Relaxed surfaces of SnZrTe (P4/nmm)

Miller indices refer to the conventional cell with roughly a = 4.1 Å, c = 8.7 Å. A slab's termination, or an adsorbate's site, needn't be the most stable one. Unless it was free, the lattice is the bulk crystal's, which may come from another functional.

A (001) slab (2 Sn, 2 Te and 2 Zr atoms), relaxed in r2SCAN:
6
Lattice="4.0948 0 0 0 4.0948 0 0 0 21.6825" pbc="T T F"
Te 3.071 3.071 7.403
Zr 1.024 1.024 8.547
Sn 3.071 1.024 10.841
Sn 1.024 3.071 10.841
Zr 3.071 3.071 13.135
Te 1.024 1.024 14.279

A (001) slab with F added as an adsorbate (1 F, 8 Sn, 8 Te and 8 Zr atoms), relaxed in r2SCAN with the first 16 atoms held:
25
Lattice="8.1897 0 0 0 8.1897 0 0 0 21.6825" pbc="T T F"
Te 3.071 3.071 6.153
Te 7.166 3.071 6.153
Te 3.071 7.166 6.153
Te 7.166 7.166 6.153
Zr 1.024 1.024 7.297
Zr 5.119 1.024 7.297
Zr 1.024 5.119 7.297
Zr 5.119 5.119 7.297
Sn 3.071 1.024 9.591
Sn 7.166 1.024 9.591
Sn 1.024 3.071 9.591
Sn 5.119 3.071 9.591
Sn 3.071 5.119 9.591
Sn 7.166 5.119 9.591
Sn 1.024 7.166 9.591
Sn 5.119 7.166 9.591
Zr 7.166 3.071 11.912
Zr 3.071 7.166 11.912
Zr 7.166 7.166 11.889
Zr 3.071 3.071 12.06
Te 0.941 0.941 13.027
Te 5.201 0.941 13.027
Te 0.941 5.201 13.027
Te 5.201 5.201 13.027
F 3.071 3.071 13.999
